Relaxed surfaces of Mo4Nb2Ti10N15 (I4/mmm)

Miller indices refer to the conventional cell with roughly a = 8.5 Å, c = 8.5 Å. A slab's termination, or an adsorbate's site, needn't be the most stable one. Unless it was free, the lattice is the bulk crystal's, which may come from another functional.

A (001) slab (8 Mo, 30 N, 4 Nb and 20 Ti atoms), relaxed in r2SCAN with the first 31 atoms held:
62
Lattice="8.5186 0 0 0 8.5186 0 0 0 21.2607" pbc="T T F"
Nb 0 0 9.415
Ti 4.259 0 9.516
Ti 2.13 2.13 9.516
N 4.259 2.095 9.478
Ti 6.389 2.13 9.516
Ti 0 4.259 9.516
N 2.095 4.259 9.478
N 6.423 4.259 9.478
Ti 2.13 6.389 9.516
N 4.259 6.423 9.478
Ti 6.389 6.389 9.516
N 2.164 0 9.555
N 6.354 0 9.555
N 0 2.164 9.555
Nb 4.259 4.259 9.618
N 0 6.354 9.555
N 0 0 11.643
Ti 2.132 0 11.643
N 4.259 0 11.643
Ti 6.386 0 11.643
Ti 0 2.132 11.643
N 2.1 2.1 11.643
N 6.419 2.1 11.643
Mo 4.259 2.235 11.643
N 0 4.259 11.643
Mo 2.235 4.259 11.643
Mo 6.284 4.259 11.643
Mo 4.259 6.284 11.643
Ti 0 6.386 11.643
N 2.1 6.419 11.643
N 6.419 6.419 11.643
N 2.161 2.161 7.321
N 6.358 2.161 7.321
N 2.161 6.358 7.321
N 6.358 6.358 7.321
N 4.259 0 7.361
N 0 4.259 7.361
N 4.259 4.259 7.387
Mo 2.048 0 7.534
Mo 6.471 0 7.534
Mo 0 2.048 7.534
Ti 4.259 2.096 7.481
Ti 2.096 4.259 7.481
Ti 6.423 4.259 7.481
Ti 4.259 6.423 7.481
Mo 0 6.471 7.534
Ti 4.259 0 13.632
Ti 2.185 2.185 13.627
Ti 6.334 2.185 13.627
Ti 0 4.259 13.632
Ti 2.185 6.334 13.627
Ti 6.334 6.334 13.627
Nb 0 0 13.675
Nb 4.259 4.259 13.654
N 2.17 0 13.796
N 6.349 0 13.796
N 0 2.17 13.796
N 0 6.349 13.796
N 4.259 2.107 13.883
N 2.107 4.259 13.883
N 6.412 4.259 13.883
N 4.259 6.412 13.883

A (001) slab (8 Mo, 30 N, 4 Nb and 20 Ti atoms), relaxed in r2SCAN with the first 31 atoms held:
62
Lattice="8.5186 0 0 0 8.5186 0 0 0 21.2607" pbc="T T F"
N 4.259 0 6.111
N 2.161 2.161 6.071
N 6.358 2.161 6.071
N 0 4.259 6.111
N 4.259 4.259 6.137
N 2.161 6.358 6.071
N 6.358 6.358 6.071
Ti 4.259 2.096 6.231
Ti 2.096 4.259 6.231
Ti 6.423 4.259 6.231
Ti 4.259 6.423 6.231
Mo 2.048 0 6.284
Mo 6.471 0 6.284
Mo 0 2.048 6.284
Mo 0 6.471 6.284
Nb 0 0 8.165
N 4.259 2.095 8.228
N 2.095 4.259 8.228
N 6.423 4.259 8.228
N 4.259 6.423 8.228
N 2.164 0 8.305
Ti 4.259 0 8.266
N 6.354 0 8.305
Ti 2.13 2.13 8.266
Ti 6.389 2.13 8.266
N 0 2.164 8.305
Ti 0 4.259 8.266
N 0 6.354 8.305
Ti 2.13 6.389 8.266
Ti 6.389 6.389 8.266
Nb 4.259 4.259 8.368
N 0 0 10.294
N 4.259 0 10.449
N 2.11 2.11 10.406
N 6.408 2.11 10.406
N 0 4.259 10.449
N 2.11 6.408 10.406
N 6.408 6.408 10.406
Ti 2.033 0 10.452
Ti 6.485 0 10.452
Ti 0 2.033 10.452
Mo 4.259 2.246 10.453
Mo 2.246 4.259 10.453
Mo 6.273 4.259 10.453
Mo 4.259 6.273 10.453
Ti 0 6.485 10.452
Nb 0 0 12.415
Ti 4.259 0 12.402
Ti 2.199 2.199 12.4
Ti 6.32 2.199 12.4
Ti 0 4.259 12.402
Ti 2.199 6.32 12.4
Ti 6.32 6.32 12.4
Nb 4.259 4.259 12.45
N 2.181 0 12.561
N 6.337 0 12.561
N 0 2.181 12.561
N 0 6.337 12.561
N 4.259 2.103 12.677
N 2.103 4.259 12.677
N 6.416 4.259 12.677
N 4.259 6.416 12.677

A (001) slab (8 Mo, 30 N, 4 Nb and 20 Ti atoms), relaxed in r2SCAN with the first 31 atoms held:
62
Lattice="8.5186 0 0 0 8.5186 0 0 0 21.2607" pbc="T T F"
N 4.259 2.107 6.127
N 2.107 4.259 6.127
N 6.412 4.259 6.127
N 4.259 6.412 6.127
N 2.17 0 6.214
N 6.349 0 6.214
N 0 2.17 6.214
N 0 6.349 6.214
Nb 0 0 6.336
Ti 4.259 0 6.378
Ti 2.185 2.185 6.383
Ti 6.334 2.185 6.383
Ti 0 4.259 6.378
Nb 4.259 4.259 6.357
Ti 2.185 6.334 6.383
Ti 6.334 6.334 6.383
N 0 0 8.368
Ti 2.132 0 8.368
N 4.259 0 8.368
Ti 6.386 0 8.368
Ti 0 2.132 8.368
N 2.1 2.1 8.368
N 6.419 2.1 8.368
Mo 4.259 2.235 8.368
N 0 4.259 8.368
Mo 2.235 4.259 8.368
Mo 6.284 4.259 8.368
Mo 4.259 6.284 8.368
Ti 0 6.386 8.368
N 2.1 6.419 8.368
N 6.419 6.419 8.368
N 2.175 0 10.452
Ti 4.259 0 10.543
N 6.344 0 10.452
N 0 2.175 10.452
Ti 0 4.259 10.543
Nb 4.259 4.259 10.47
N 0 6.344 10.452
Nb 0 0 10.56
Ti 2.095 2.095 10.581
N 4.259 2.093 10.582
Ti 6.424 2.095 10.581
N 2.093 4.259 10.582
N 6.426 4.259 10.582
Ti 2.095 6.424 10.581
N 4.259 6.426 10.582
Ti 6.424 6.424 10.581
Mo 2.059 0 12.493
Mo 6.46 0 12.493
Mo 0 2.059 12.493
Mo 0 6.46 12.493
Ti 4.259 2.095 12.574
Ti 2.095 4.259 12.574
Ti 6.423 4.259 12.574
Ti 4.259 6.423 12.574
N 4.259 0 12.704
N 2.161 2.161 12.723
N 6.358 2.161 12.723
N 0 4.259 12.704
N 4.259 4.259 12.689
N 2.161 6.358 12.723
N 6.358 6.358 12.723

A (001) slab with H added as an adsorbate (1 H, 8 Mo, 30 N, 4 Nb and 20 Ti atoms), relaxed in r2SCAN with the first 31 atoms held:
63
Lattice="8.5186 0 0 0 8.5186 0 0 0 21.2607" pbc="T T F"
N 4.259 2.107 6.127
N 2.107 4.259 6.127
N 6.412 4.259 6.127
N 4.259 6.412 6.127
N 2.17 0 6.214
N 6.349 0 6.214
N 0 2.17 6.214
N 0 6.349 6.214
Nb 0 0 6.336
Ti 4.259 0 6.378
Ti 2.185 2.185 6.383
Ti 6.334 2.185 6.383
Ti 0 4.259 6.378
Nb 4.259 4.259 6.357
Ti 2.185 6.334 6.383
Ti 6.334 6.334 6.383
N 0 0 8.368
Ti 2.132 0 8.368
N 4.259 0 8.368
Ti 6.386 0 8.368
Ti 0 2.132 8.368
N 2.1 2.1 8.368
N 6.419 2.1 8.368
Mo 4.259 2.235 8.368
N 0 4.259 8.368
Mo 2.235 4.259 8.368
Mo 6.284 4.259 8.368
Mo 4.259 6.284 8.368
Ti 0 6.386 8.368
N 2.1 6.419 8.368
N 6.419 6.419 8.368
Nb 0.001 0.001 10.549
N 2.179 0 10.456
Ti 4.259 -0.001 10.539
N 6.34 0 10.456
N 0 2.179 10.456
Ti -0.001 4.259 10.539
Nb 4.26 4.26 10.49
N 0 6.34 10.456
Ti 2.097 2.097 10.576
N 4.259 2.09 10.58
Ti 6.421 2.098 10.576
N 2.09 4.259 10.58
N 6.428 4.259 10.58
Ti 2.098 6.421 10.576
N 4.259 6.428 10.58
Ti 6.42 6.42 10.576
Mo 2.058 0 12.505
Mo 6.461 0 12.505
Mo 0 2.058 12.505
Mo 0 6.461 12.505
Ti 4.26 2.103 12.573
Ti 2.103 4.26 12.573
Ti 6.415 4.26 12.573
Ti 4.26 6.415 12.573
N 4.259 0 12.706
N 2.165 2.165 12.713
N 6.354 2.165 12.714
N 0 4.259 12.706
N 4.259 4.259 12.707
N 2.165 6.354 12.714
N 6.354 6.354 12.715
H 0 0 12.861

A (001) slab with H added as an adsorbate (1 H, 8 Mo, 30 N, 4 Nb and 20 Ti atoms), relaxed in r2SCAN with the first 31 atoms held:
63
Lattice="8.5186 0 0 0 8.5186 0 0 0 21.2607" pbc="T T F"
N 4.259 0 6.111
N 2.161 2.161 6.071
N 6.358 2.161 6.071
N 0 4.259 6.111
N 4.259 4.259 6.137
N 2.161 6.358 6.071
N 6.358 6.358 6.071
Ti 4.259 2.096 6.231
Ti 2.096 4.259 6.231
Ti 6.423 4.259 6.231
Ti 4.259 6.423 6.231
Mo 2.048 0 6.284
Mo 6.471 0 6.284
Mo 0 2.048 6.284
Mo 0 6.471 6.284
Nb 0 0 8.165
N 4.259 2.095 8.228
N 2.095 4.259 8.228
N 6.423 4.259 8.228
N 4.259 6.423 8.228
N 2.164 0 8.305
Ti 4.259 0 8.266
N 6.354 0 8.305
Ti 2.13 2.13 8.266
Ti 6.389 2.13 8.266
N 0 2.164 8.305
Ti 0 4.259 8.266
N 0 6.354 8.305
Ti 2.13 6.389 8.266
Ti 6.389 6.389 8.266
Nb 4.259 4.259 8.368
N 0 0 10.313
N 4.259 0 10.439
N 2.108 2.108 10.408
N 6.41 2.108 10.408
N 0 4.259 10.439
N 2.108 6.41 10.408
N 6.41 6.41 10.408
Ti 2.026 0 10.45
Ti 6.492 0 10.45
Ti 0 2.026 10.45
Mo 4.259 2.245 10.45
Mo 2.245 4.259 10.45
Mo 6.274 4.259 10.45
Mo 4.259 6.274 10.45
Ti 0 6.492 10.45
Ti 4.259 0 12.396
Ti 2.176 2.176 12.408
Ti 6.342 2.176 12.408
Ti 0 4.259 12.396
Nb 4.259 4.259 12.447
Ti 2.176 6.342 12.408
Ti 6.342 6.342 12.408
N 2.189 0 12.548
N 6.33 0 12.548
N 0 2.189 12.548
N 0 6.33 12.548
Nb 0 0 12.58
N 4.259 2.108 12.663
N 2.108 4.259 12.663
N 6.41 4.259 12.663
N 4.259 6.41 12.663
H 0 0 14.399

A (001) slab with N added as an adsorbate (8 Mo, 31 N, 4 Nb and 20 Ti atoms), relaxed in r2SCAN with the first 31 atoms held:
63
Lattice="8.5186 0 0 0 8.5186 0 0 0 21.2607" pbc="T T F"
N 4.259 2.107 6.127
N 2.107 4.259 6.127
N 6.412 4.259 6.127
N 4.259 6.412 6.127
N 2.17 0 6.214
N 6.349 0 6.214
N 0 2.17 6.214
N 0 6.349 6.214
Nb 0 0 6.336
Ti 4.259 0 6.378
Ti 2.185 2.185 6.383
Ti 6.334 2.185 6.383
Ti 0 4.259 6.378
Nb 4.259 4.259 6.357
Ti 2.185 6.334 6.383
Ti 6.334 6.334 6.383
N 0 0 8.368
Ti 2.132 0 8.368
N 4.259 0 8.368
Ti 6.386 0 8.368
Ti 0 2.132 8.368
N 2.1 2.1 8.368
N 6.419 2.1 8.368
Mo 4.259 2.235 8.368
N 0 4.259 8.368
Mo 2.235 4.259 8.368
Mo 6.284 4.259 8.368
Mo 4.259 6.284 8.368
Ti 0 6.386 8.368
N 2.1 6.419 8.368
N 6.419 6.419 8.368
Nb -0.001 -0.001 10.515
N 2.183 0 10.456
N 0 2.183 10.456
Nb 4.258 4.258 10.502
Ti 8.517 4.259 10.538
N 8.517 6.334 10.456
Ti 4.259 8.517 10.538
N 6.334 8.517 10.456
Ti 2.085 2.085 10.584
N 4.26 2.096 10.574
Ti 6.434 2.083 10.59
N 2.096 4.26 10.574
N 6.421 4.258 10.574
Ti 2.083 6.434 10.59
N 4.258 6.421 10.574
Ti 6.432 6.432 10.584
Mo 6.533 0.001 12.526
Mo 8.515 1.983 12.526
Mo 0.001 6.533 12.526
Mo 1.983 8.515 12.526
Ti 4.258 2.12 12.559
Ti 2.12 4.258 12.559
Ti 6.394 4.257 12.559
N 8.516 4.258 12.632
Ti 4.257 6.394 12.559
N 4.258 8.516 12.632
N 2.152 2.152 12.734
N 6.363 2.153 12.74
N 4.257 4.257 12.73
N 2.153 6.363 12.74
N 6.364 6.364 12.735
N 8.517 8.517 13.361

A (100) slab (8 Mo, 30 N, 4 Nb and 20 Ti atoms), relaxed in r2SCAN with the first 31 atoms held:
62
Lattice="8.5056 0 0 0 8.5186 0 0 0 21.2743" pbc="T T F"
N 0 0 9.625
Ti 2.126 0 9.625
N 4.253 0 9.625
Ti 6.379 0 9.625
Ti 0 2.127 9.625
N 2.088 2.095 9.625
N 6.418 2.095 9.625
Mo 4.253 2.235 9.625
N 0 4.259 9.625
Nb 2.228 4.259 9.625
Nb 6.278 4.259 9.625
Mo 4.253 6.284 9.625
Ti 0 6.392 9.625
N 2.088 6.423 9.625
N 6.418 6.423 9.625
Mo 4.253 4.259 11.649
N 2.165 0 11.72
N 6.34 0 11.72
N 0 2.16 11.725
N 0 6.359 11.725
Ti 4.253 0 11.752
Ti 2.126 2.13 11.755
N 4.253 2.1 11.785
Ti 6.379 2.13 11.755
Ti 0 4.259 11.757
N 2.088 4.259 11.789
N 6.418 4.259 11.789
Ti 2.126 6.389 11.755
N 4.253 6.419 11.785
Ti 6.379 6.389 11.755
Mo 0 0 11.86
N 4.253 2.111 7.402
N 2.098 4.259 7.415
N 6.408 4.259 7.415
N 4.253 6.407 7.402
N 2.175 0 7.457
N 6.33 0 7.457
N 0 2.173 7.476
N 0 6.346 7.476
Mo 0 0 7.629
Ti 4.253 0 7.627
Ti 2.172 2.137 7.626
Ti 6.333 2.137 7.626
Ti 0 4.259 7.602
Mo 4.253 4.259 7.619
Ti 2.172 6.382 7.626
Ti 6.333 6.382 7.626
Mo 0 2.134 13.714
Mo 0 6.385 13.714
Nb 2.009 0 13.788
Nb 6.497 0 13.788
Ti 4.253 2.134 13.773
Ti 2.091 4.259 13.776
Ti 6.415 4.259 13.776
Ti 4.253 6.385 13.773
N 4.253 0 13.874
N 4.253 4.259 13.894
N 2.168 2.168 13.95
N 6.337 2.168 13.95
N 0 4.259 13.997
N 2.168 6.35 13.95
N 6.337 6.35 13.95

A (100) slab (8 Mo, 30 N, 4 Nb and 20 Ti atoms), relaxed in r2SCAN with the first 31 atoms held:
62
Lattice="8.5056 0 0 0 8.5186 0 0 0 21.2743" pbc="T T F"
N 2.175 0 6.207
N 6.33 0 6.207
N 4.253 2.111 6.152
N 0 2.173 6.226
N 2.098 4.259 6.165
N 6.408 4.259 6.165
N 0 6.346 6.226
N 4.253 6.407 6.152
Mo 0 0 6.379
Ti 4.253 0 6.377
Ti 2.172 2.137 6.376
Ti 6.333 2.137 6.376
Ti 0 4.259 6.352
Mo 4.253 4.259 6.369
Ti 2.172 6.382 6.376
Ti 6.333 6.382 6.376
N 0 0 8.375
Ti 2.126 0 8.375
N 4.253 0 8.375
Ti 6.379 0 8.375
Ti 0 2.127 8.375
N 2.088 2.095 8.375
N 6.418 2.095 8.375
Mo 4.253 2.235 8.375
N 0 4.259 8.375
Nb 2.228 4.259 8.375
Nb 6.278 4.259 8.375
Mo 4.253 6.284 8.375
Ti 0 6.392 8.375
N 2.088 6.423 8.375
N 6.418 6.423 8.375
N 0 2.154 10.447
N 0 6.365 10.447
N 2.159 0 10.506
Ti 4.253 0 10.524
N 6.346 0 10.506
Ti 2.095 2.114 10.535
Ti 6.411 2.114 10.535
Ti 0 4.259 10.535
Mo 4.253 4.259 10.535
Ti 2.095 6.404 10.535
Ti 6.411 6.404 10.535
Mo 0 0 10.623
N 4.253 2.087 10.567
N 2.08 4.259 10.587
N 6.426 4.259 10.587
N 4.253 6.431 10.567
Mo 0 2.137 12.465
Mo 0 6.382 12.465
Nb 2.004 0 12.566
N 4.253 0 12.639
Nb 6.502 0 12.566
Ti 4.253 2.145 12.551
Ti 2.101 4.259 12.562
Ti 6.404 4.259 12.562
Ti 4.253 6.374 12.551
N 2.165 2.165 12.717
N 6.34 2.165 12.717
N 4.253 4.259 12.749
N 2.165 6.354 12.717
N 6.34 6.354 12.717
N 0 4.259 12.766

A (100) slab (8 Mo, 30 N, 4 Nb and 20 Ti atoms), relaxed in r2SCAN with the first 31 atoms held:
62
Lattice="8.5056 0 0 0 8.5186 0 0 0 21.2743" pbc="T T F"
N 0 4.259 6.027
N 2.168 2.168 6.074
N 6.337 2.168 6.074
N 4.253 4.259 6.131
N 2.168 6.35 6.074
N 6.337 6.35 6.074
Nb 2.009 0 6.236
N 4.253 0 6.151
Nb 6.497 0 6.236
Ti 2.091 4.259 6.249
Ti 6.415 4.259 6.249
Mo 0 2.134 6.311
Ti 4.253 2.134 6.251
Mo 0 6.385 6.311
Ti 4.253 6.385 6.251
Mo 0 0 8.164
N 4.253 2.1 8.24
N 2.088 4.259 8.235
N 6.418 4.259 8.235
N 4.253 6.419 8.24
N 2.165 0 8.304
Ti 4.253 0 8.272
N 6.34 0 8.304
Ti 2.126 2.13 8.27
Ti 6.379 2.13 8.27
N 0 2.16 8.3
Ti 0 4.259 8.267
N 0 6.359 8.3
Ti 2.126 6.389 8.27
Ti 6.379 6.389 8.27
Mo 4.253 4.259 8.375
N 0 0 10.29
N 2.094 2.1 10.423
N 6.412 2.1 10.423
N 0 4.259 10.444
Nb 2.249 4.259 10.411
Nb 6.257 4.259 10.411
N 2.094 6.419 10.423
N 6.412 6.419 10.423
Ti 2.065 0 10.461
N 4.253 0 10.463
Ti 6.44 0 10.461
Ti 0 2.047 10.46
Mo 4.253 2.236 10.467
Mo 4.253 6.283 10.467
Ti 0 6.472 10.46
Mo 0 0 12.374
Ti 4.253 0 12.438
Ti 2.193 2.154 12.423
Ti 6.312 2.154 12.423
Ti 0 4.259 12.433
Mo 4.253 4.259 12.44
Ti 2.193 6.364 12.423
Ti 6.312 6.364 12.423
N 2.174 0 12.582
N 6.332 0 12.582
N 0 2.175 12.553
N 2.094 4.259 12.631
N 6.411 4.259 12.631
N 0 6.344 12.553
N 4.253 2.112 12.675
N 4.253 6.406 12.675

A (100) slab with H added as an adsorbate (1 H, 8 Mo, 30 N, 4 Nb and 20 Ti atoms), relaxed in r2SCAN with the first 31 atoms held:
63
Lattice="8.5056 0 0 0 8.5186 0 0 0 21.2743" pbc="T T F"
N 0 4.259 6.027
N 2.168 2.168 6.074
N 6.337 2.168 6.074
N 4.253 4.259 6.131
N 2.168 6.35 6.074
N 6.337 6.35 6.074
Nb 2.009 0 6.236
N 4.253 0 6.151
Nb 6.497 0 6.236
Ti 2.091 4.259 6.249
Ti 6.415 4.259 6.249
Mo 0 2.134 6.311
Ti 4.253 2.134 6.251
Mo 0 6.385 6.311
Ti 4.253 6.385 6.251
Mo 0 0 8.164
N 4.253 2.1 8.24
N 2.088 4.259 8.235
N 6.418 4.259 8.235
N 4.253 6.419 8.24
N 2.165 0 8.304
Ti 4.253 0 8.272
N 6.34 0 8.304
Ti 2.126 2.13 8.27
Ti 6.379 2.13 8.27
N 0 2.16 8.3
Ti 0 4.259 8.267
N 0 6.359 8.3
Ti 2.126 6.389 8.27
Ti 6.379 6.389 8.27
Mo 4.253 4.259 8.375
N 0 0 10.26
N 2.093 2.098 10.431
N 6.414 2.098 10.431
N 0.001 4.259 10.449
Nb 2.25 4.259 10.409
Nb 6.257 4.259 10.41
N 2.093 6.42 10.432
N 6.414 6.421 10.431
Ti 2.023 0 10.468
N 4.253 0 10.466
Ti 6.482 0 10.467
Ti 0 2.023 10.475
Mo 4.253 2.233 10.468
Mo 4.254 6.285 10.467
Ti 0 6.495 10.475
Ti 4.252 0 12.431
Ti 2.183 2.141 12.431
Ti 6.324 2.142 12.431
Ti 0.002 4.26 12.432
Mo 4.254 4.26 12.435
Ti 2.183 6.378 12.431
Ti 6.324 6.377 12.431
Mo 0.003 0 12.496
N 0 2.189 12.546
N 0.001 6.331 12.545
N 2.189 0 12.563
N 6.316 0 12.561
N 2.1 4.259 12.617
N 6.408 4.26 12.619
N 4.254 2.115 12.666
N 4.254 6.404 12.666
H 0.006 0.001 14.224

A (100) slab with H added as an adsorbate (1 H, 8 Mo, 30 N, 4 Nb and 20 Ti atoms), relaxed in r2SCAN with the first 31 atoms held:
63
Lattice="8.5056 0 0 0 8.5186 0 0 0 21.2743" pbc="T T F"
N 2.175 0 6.207
N 6.33 0 6.207
N 4.253 2.111 6.152
N 0 2.173 6.226
N 2.098 4.259 6.165
N 6.408 4.259 6.165
N 0 6.346 6.226
N 4.253 6.407 6.152
Mo 0 0 6.379
Ti 4.253 0 6.377
Ti 2.172 2.137 6.376
Ti 6.333 2.137 6.376
Ti 0 4.259 6.352
Mo 4.253 4.259 6.369
Ti 2.172 6.382 6.376
Ti 6.333 6.382 6.376
N 0 0 8.375
Ti 2.126 0 8.375
N 4.253 0 8.375
Ti 6.379 0 8.375
Ti 0 2.127 8.375
N 2.088 2.095 8.375
N 6.418 2.095 8.375
Mo 4.253 2.235 8.375
N 0 4.259 8.375
Nb 2.228 4.259 8.375
Nb 6.278 4.259 8.375
Mo 4.253 6.284 8.375
Ti 0 6.392 8.375
N 2.088 6.423 8.375
N 6.418 6.423 8.375
N 0.001 6.376 10.446
Ti 4.253 0 10.514
Ti 2.089 2.113 10.536
Ti 6.419 2.111 10.537
N 0.001 2.173 10.475
Ti 0 4.265 10.527
Mo 4.252 4.264 10.549
Ti 2.105 6.395 10.533
Ti 6.402 6.397 10.534
N 2.162 8.513 10.513
N 6.344 8.513 10.512
Mo -0.001 0.013 10.598
N 4.254 2.092 10.562
N 2.081 4.256 10.585
N 6.424 4.256 10.585
N 4.253 6.432 10.567
Mo 0 2.061 12.51
Ti 4.254 2.15 12.544
Mo 0 6.355 12.459
Ti 2.106 4.277 12.556
Ti 6.4 4.278 12.556
Ti 4.253 6.373 12.554
Nb 1.999 8.516 12.573
Nb 6.507 8.516 12.574
N 2.184 2.171 12.7
N 6.322 2.171 12.701
N 0 4.214 12.73
N 2.165 6.35 12.715
N 6.341 6.35 12.716
N 4.253 8.516 12.651
N 4.253 4.26 12.764
H 0 0.337 13.305

A (100) slab with H added as an adsorbate (1 H, 8 Mo, 30 N, 4 Nb and 20 Ti atoms), relaxed in r2SCAN with the first 31 atoms held:
63
Lattice="8.5056 0 0 0 8.5186 0 0 0 21.2743" pbc="T T F"
N 2.175 0 6.207
N 6.33 0 6.207
N 4.253 2.111 6.152
N 0 2.173 6.226
N 2.098 4.259 6.165
N 6.408 4.259 6.165
N 0 6.346 6.226
N 4.253 6.407 6.152
Mo 0 0 6.379
Ti 4.253 0 6.377
Ti 2.172 2.137 6.376
Ti 6.333 2.137 6.376
Ti 0 4.259 6.352
Mo 4.253 4.259 6.369
Ti 2.172 6.382 6.376
Ti 6.333 6.382 6.376
N 0 0 8.375
Ti 2.126 0 8.375
N 4.253 0 8.375
Ti 6.379 0 8.375
Ti 0 2.127 8.375
N 2.088 2.095 8.375
N 6.418 2.095 8.375
Mo 4.253 2.235 8.375
N 0 4.259 8.375
Nb 2.228 4.259 8.375
Nb 6.278 4.259 8.375
Mo 4.253 6.284 8.375
Ti 0 6.392 8.375
N 2.088 6.423 8.375
N 6.418 6.423 8.375
N 2.162 0 10.505
Ti 4.253 0 10.507
N 6.343 0 10.505
Ti 2.096 2.119 10.531
Ti 6.41 2.119 10.531
N 0 2.16 10.467
Ti 0 4.259 10.523
N 0 6.359 10.467
Ti 2.096 6.399 10.531
Ti 6.41 6.399 10.531
Mo 0 0 10.594
N 4.253 2.088 10.565
N 2.08 4.259 10.585
Mo 4.253 4.259 10.558
N 6.426 4.259 10.585
N 4.253 6.43 10.565
Mo 0 2.068 12.494
Ti 4.253 2.153 12.55
Ti 4.253 6.365 12.55
Mo 0 6.45 12.494
Nb 2.035 0 12.561
Nb 6.471 0 12.561
Ti 2.105 4.259 12.556
Ti 6.401 4.259 12.556
N 4.253 0 12.662
N 2.172 2.172 12.71
N 6.334 2.172 12.71
N 0 4.259 12.689
N 2.172 6.346 12.71
N 6.334 6.346 12.71
N 4.253 4.259 12.774
H 0 0 13.095

A (100) slab with N added as an adsorbate (8 Mo, 31 N, 4 Nb and 20 Ti atoms), relaxed in r2SCAN with the first 31 atoms held:
63
Lattice="8.5056 0 0 0 8.5186 0 0 0 21.2743" pbc="T T F"
N 2.175 0 6.207
N 6.33 0 6.207
N 4.253 2.111 6.152
N 0 2.173 6.226
N 2.098 4.259 6.165
N 6.408 4.259 6.165
N 0 6.346 6.226
N 4.253 6.407 6.152
Mo 0 0 6.379
Ti 4.253 0 6.377
Ti 2.172 2.137 6.376
Ti 6.333 2.137 6.376
Ti 0 4.259 6.352
Mo 4.253 4.259 6.369
Ti 2.172 6.382 6.376
Ti 6.333 6.382 6.376
N 0 0 8.375
Ti 2.126 0 8.375
N 4.253 0 8.375
Ti 6.379 0 8.375
Ti 0 2.127 8.375
N 2.088 2.095 8.375
N 6.418 2.095 8.375
Mo 4.253 2.235 8.375
N 0 4.259 8.375
Nb 2.228 4.259 8.375
Nb 6.278 4.259 8.375
Mo 4.253 6.284 8.375
Ti 0 6.392 8.375
N 2.088 6.423 8.375
N 6.418 6.423 8.375
N 2.151 0.003 10.512
Ti 4.256 0.001 10.52
N 6.317 0 10.508
N 0.04 2.158 10.466
Ti 2.145 2.16 10.503
Ti 0.004 4.257 10.533
N 0.032 6.355 10.465
Ti 2.128 6.37 10.512
N 4.287 2.089 10.56
Ti 6.46 2.07 10.572
N 2.062 4.263 10.566
Mo 4.205 4.252 10.616
N 6.404 4.259 10.585
N 4.28 6.424 10.562
Ti 6.459 6.449 10.564
Mo 8.461 8.515 10.555
Mo 8.48 1.984 12.513
Ti 4.274 2.192 12.549
Ti 2.146 4.26 12.542
Ti 6.382 4.26 12.546
Ti 4.268 6.329 12.547
Mo 8.492 6.538 12.515
Nb 2.002 0.001 12.577
N 4.246 -0.001 12.646
Nb 6.497 0.001 12.609
N 0.003 4.259 12.616
N 2.16 2.157 12.697
N 2.162 6.363 12.706
N 6.34 6.362 12.746
N 6.337 2.157 12.756
N 4.257 4.261 12.834
N 0.007 0.001 13.397
